Relaxed structures from a DFT study of atomic N adsorbed on Si-terminated NiSi2(111)

They can include metastable forms and reference structures, such as a clean host or a free molecule. Learned potentials proposed many of the starting structures, and made any amorphous part.

A slab (NNi36Si72), relaxed in rev-vdW-DF2 with the first 54 atoms held:
109
Lattice="11.5344 0 0 -5.7672 9.9891 0 0 0 25" pbc="T T F"
Si 0 2.22 6
Si 3.845 2.22 6
Si 7.69 2.22 6
Si -1.922 5.55 6
Si 1.922 5.55 6
Si 5.767 5.55 6
Si -3.845 8.879 6
Si 0 8.879 6
Si 3.845 8.879 6
Ni 1.922 1.11 6.785
Ni 5.767 1.11 6.785
Ni 9.612 1.11 6.785
Ni 0 4.44 6.785
Ni 3.845 4.44 6.785
Ni 7.69 4.44 6.785
Ni -1.922 7.769 6.785
Ni 1.922 7.769 6.785
Ni 5.767 7.769 6.785
Si 0 0 7.57
Si 3.845 0 7.57
Si 7.69 0 7.57
Si -1.922 3.33 7.57
Si 1.922 3.33 7.57
Si 5.767 3.33 7.57
Si -3.845 6.659 7.57
Si 0 6.659 7.57
Si 3.845 6.659 7.57
Si 1.922 1.11 9.139
Si 5.767 1.11 9.139
Si 9.612 1.11 9.139
Si 0 4.44 9.139
Si 3.845 4.44 9.139
Si 7.69 4.44 9.139
Si -1.922 7.769 9.139
Si 1.922 7.769 9.139
Si 5.767 7.769 9.139
Ni 0 0 9.924
Ni 3.845 0 9.924
Ni 7.69 0 9.924
Ni -1.922 3.33 9.924
Ni 1.922 3.33 9.924
Ni 5.767 3.33 9.924
Ni -3.845 6.659 9.924
Ni 0 6.659 9.924
Ni 3.845 6.659 9.924
Si 0 2.22 10.709
Si 3.845 2.22 10.709
Si 7.69 2.22 10.709
Si -1.922 5.55 10.709
Si 1.922 5.55 10.709
Si 5.767 5.55 10.709
Si -3.845 8.879 10.709
Si 0 8.879 10.709
Si 3.845 8.879 10.709
Si -1.899 3.332 12.279
Si 1.936 3.319 12.275
Si 5.805 3.317 12.259
Si -3.801 6.627 12.28
Si 0.035 6.646 12.274
Si 3.874 6.638 12.277
Si -5.749 9.965 12.281
Si -1.895 9.958 12.274
Si 1.95 9.973 12.278
Ni 0.004 2.208 13.043
Ni 3.887 2.21 13.006
Ni -3.818 8.835 13.042
Ni 7.715 2.208 13.069
Ni -1.86 5.548 13.121
Ni 1.952 5.534 13.06
Ni 5.802 5.522 13.069
Ni 0.033 8.86 13.058
Ni 3.864 8.852 13.067
Si 1.942 1.084 13.763
Si 5.787 1.089 13.868
Si 9.639 1.092 13.864
Si 0.058 4.402 13.941
Si 3.872 4.412 13.867
Si 7.736 4.429 13.877
Si 1.937 7.739 13.882
Si 5.803 7.744 13.864
Si -1.89 7.779 13.935
Si 3.866 2.176 15.332
Si 0.01 2.203 15.448
Si -3.797 8.809 15.45
Si 3.888 8.844 15.44
Si 7.695 2.202 15.457
Si -1.839 5.532 15.524
Si 1.972 5.521 15.456
Si 5.808 5.476 15.455
Si 0.046 8.849 15.461
Ni 1.875 1.026 15.967
Ni 5.753 1.088 16.18
Ni 9.603 1.086 16.16
Ni 3.871 4.353 16.176
Ni 7.757 4.416 16.18
Ni 1.983 7.746 16.173
Ni 5.795 7.686 16.158
Ni 0.104 4.382 16.272
Ni -1.867 7.781 16.261
Si -1.865 3.295 16.925
Si 5.806 3.297 16.932
Si -3.798 6.639 16.921
Si 0.068 6.638 16.944
Si 3.874 6.583 16.883
Si 5.743 9.918 16.868
Si 1.917 9.968 16.884
Si 3.742 0.329 17.227
Si 2.177 3.027 17.201
N 2.558 1.453 17.901

A slab (NNi36Si72), relaxed in rev-vdW-DF2 with the first 54 atoms held:
109
Lattice="11.5344 0 0 -5.7672 9.9891 0 0 0 25" pbc="T T F"
Si 0 2.22 6
Si 3.845 2.22 6
Si 7.69 2.22 6
Si -1.922 5.55 6
Si 1.922 5.55 6
Si 5.767 5.55 6
Si -3.845 8.879 6
Si 0 8.879 6
Si 3.845 8.879 6
Ni 1.922 1.11 6.785
Ni 5.767 1.11 6.785
Ni 9.612 1.11 6.785
Ni 0 4.44 6.785
Ni 3.845 4.44 6.785
Ni 7.69 4.44 6.785
Ni -1.922 7.769 6.785
Ni 1.922 7.769 6.785
Ni 5.767 7.769 6.785
Si 0 0 7.57
Si 3.845 0 7.57
Si 7.69 0 7.57
Si -1.922 3.33 7.57
Si 1.922 3.33 7.57
Si 5.767 3.33 7.57
Si -3.845 6.659 7.57
Si 0 6.659 7.57
Si 3.845 6.659 7.57
Si 1.922 1.11 9.139
Si 5.767 1.11 9.139
Si 9.612 1.11 9.139
Si 0 4.44 9.139
Si 3.845 4.44 9.139
Si 7.69 4.44 9.139
Si -1.922 7.769 9.139
Si 1.922 7.769 9.139
Si 5.767 7.769 9.139
Ni 0 0 9.924
Ni 3.845 0 9.924
Ni 7.69 0 9.924
Ni -1.922 3.33 9.924
Ni 1.922 3.33 9.924
Ni 5.767 3.33 9.924
Ni -3.845 6.659 9.924
Ni 0 6.659 9.924
Ni 3.845 6.659 9.924
Si 0 2.22 10.709
Si 3.845 2.22 10.709
Si 7.69 2.22 10.709
Si -1.922 5.55 10.709
Si 1.922 5.55 10.709
Si 5.767 5.55 10.709
Si -3.845 8.879 10.709
Si 0 8.879 10.709
Si 3.845 8.879 10.709
Si -1.896 3.338 12.27
Si 1.977 3.329 12.274
Si 5.767 3.33 12.273
Si -3.811 6.645 12.284
Si 0.027 6.643 12.282
Si 3.872 6.612 12.274
Si -5.717 9.96 12.272
Si -1.893 9.967 12.284
Si 1.928 9.961 12.27
Ni 0.075 2.23 13.006
Ni 7.669 2.232 13.006
Ni 3.873 8.809 13.006
Ni 3.874 2.189 13.106
Ni -1.89 5.541 13.074
Ni 1.943 5.537 13.108
Ni 5.808 5.54 13.106
Ni -3.806 8.856 13.072
Ni 0.024 8.856 13.074
Si 9.639 1.095 13.559
Si 1.943 1.083 13.91
Si 5.807 1.084 13.912
Si 0.022 4.415 13.915
Si 3.875 4.422 13.897
Si 7.732 4.418 13.913
Si -1.89 7.751 13.902
Si 1.954 7.762 13.914
Si 5.8 7.765 13.91
Si 0.084 2.213 15.377
Si 7.701 2.213 15.377
Si 3.892 8.81 15.377
Si 3.891 2.183 15.508
Si -1.873 5.513 15.482
Si 1.959 5.528 15.508
Si 5.822 5.527 15.508
Si -3.804 8.855 15.486
Si 0.057 8.855 15.482
Ni 9.657 1.084 15.686
Ni 1.93 1.08 16.238
Ni 5.854 1.08 16.237
Ni 0.026 4.375 16.242
Ni 3.892 4.412 16.198
Ni 7.759 4.379 16.237
Ni -1.873 7.741 16.18
Ni 1.991 7.778 16.242
Ni 5.797 7.777 16.238
Si -3.799 6.635 16.927
Si 0.045 6.633 16.927
Si -1.878 9.961 16.927
Si 1.961 3.297 16.953
Si 5.82 3.299 16.951
Si 3.892 6.642 16.953
Si 8.034 0.147 17.087
Si 11.279 0.147 17.083
Si 9.657 2.958 17.087
N 9.652 1.087 17.695

A slab (NNi36Si72), relaxed in rev-vdW-DF2 with the first 54 atoms held:
109
Lattice="11.5344 0 0 -5.7672 9.9891 0 0 0 25" pbc="T T F"
Si 0 2.22 6
Si 3.845 2.22 6
Si 7.69 2.22 6
Si -1.922 5.55 6
Si 1.922 5.55 6
Si 5.767 5.55 6
Si -3.845 8.879 6
Si 0 8.879 6
Si 3.845 8.879 6
Ni 1.922 1.11 6.785
Ni 5.767 1.11 6.785
Ni 9.612 1.11 6.785
Ni 0 4.44 6.785
Ni 3.845 4.44 6.785
Ni 7.69 4.44 6.785
Ni -1.922 7.769 6.785
Ni 1.922 7.769 6.785
Ni 5.767 7.769 6.785
Si 0 0 7.57
Si 3.845 0 7.57
Si 7.69 0 7.57
Si -1.922 3.33 7.57
Si 1.922 3.33 7.57
Si 5.767 3.33 7.57
Si -3.845 6.659 7.57
Si 0 6.659 7.57
Si 3.845 6.659 7.57
Si 1.922 1.11 9.139
Si 5.767 1.11 9.139
Si 9.612 1.11 9.139
Si 0 4.44 9.139
Si 3.845 4.44 9.139
Si 7.69 4.44 9.139
Si -1.922 7.769 9.139
Si 1.922 7.769 9.139
Si 5.767 7.769 9.139
Ni 0 0 9.924
Ni 3.845 0 9.924
Ni 7.69 0 9.924
Ni -1.922 3.33 9.924
Ni 1.922 3.33 9.924
Ni 5.767 3.33 9.924
Ni -3.845 6.659 9.924
Ni 0 6.659 9.924
Ni 3.845 6.659 9.924
Si 0 2.22 10.709
Si 3.845 2.22 10.709
Si 7.69 2.22 10.709
Si -1.922 5.55 10.709
Si 1.922 5.55 10.709
Si 5.767 5.55 10.709
Si -3.845 8.879 10.709
Si 0 8.879 10.709
Si 3.845 8.879 10.709
Si -1.893 3.301 12.269
Si 1.942 3.31 12.271
Si 5.784 3.306 12.262
Si -3.814 6.641 12.285
Si 0.024 6.633 12.274
Si 3.864 6.641 12.272
Si -5.736 9.964 12.285
Si -1.904 9.963 12.279
Si 1.938 9.958 12.265
Ni 3.862 2.202 13.047
Ni 7.701 2.189 13.04
Ni 0.031 2.196 13.069
Ni -1.891 5.514 13.067
Ni 1.947 5.53 13.07
Ni 5.79 5.517 13.053
Ni 0.022 8.847 13.055
Ni -3.816 8.854 13.108
Ni 3.857 8.864 13.061
Si 9.631 1.092 13.839
Si 7.715 4.404 13.832
Si 5.768 7.732 13.846
Si 1.949 1.084 13.871
Si 5.78 1.073 13.858
Si 0.037 4.411 13.863
Si 3.872 4.413 13.852
Si -1.888 7.732 13.875
Si 1.94 7.752 13.868
Si 0.034 2.17 15.449
Si 3.88 2.214 15.419
Si 7.713 2.164 15.415
Si -1.877 5.486 15.446
Si 1.96 5.511 15.45
Si 5.806 5.513 15.428
Si 3.886 8.839 15.442
Si -3.865 8.774 15.501
Si 0.054 8.826 15.467
Ni 9.619 1.076 16.136
Ni 7.724 4.367 16.125
Ni 1.927 1.105 16.179
Ni 5.789 1.069 16.155
Ni 0.051 4.385 16.172
Ni 3.89 4.419 16.155
Ni -1.865 7.649 16.164
Ni 1.992 7.719 16.159
Ni 5.804 7.721 16.177
N -2.818 9.358 16.778
Si -1.891 3.281 16.869
Si 1.991 3.294 16.932
Si 5.811 3.303 16.863
Si 7.704 6.528 16.898
Si 0.057 6.624 16.927
Si 3.882 6.616 16.889
Si 1.939 9.949 16.893
Si 5.72 9.964 16.915
Si 3.986 0.489 17.525
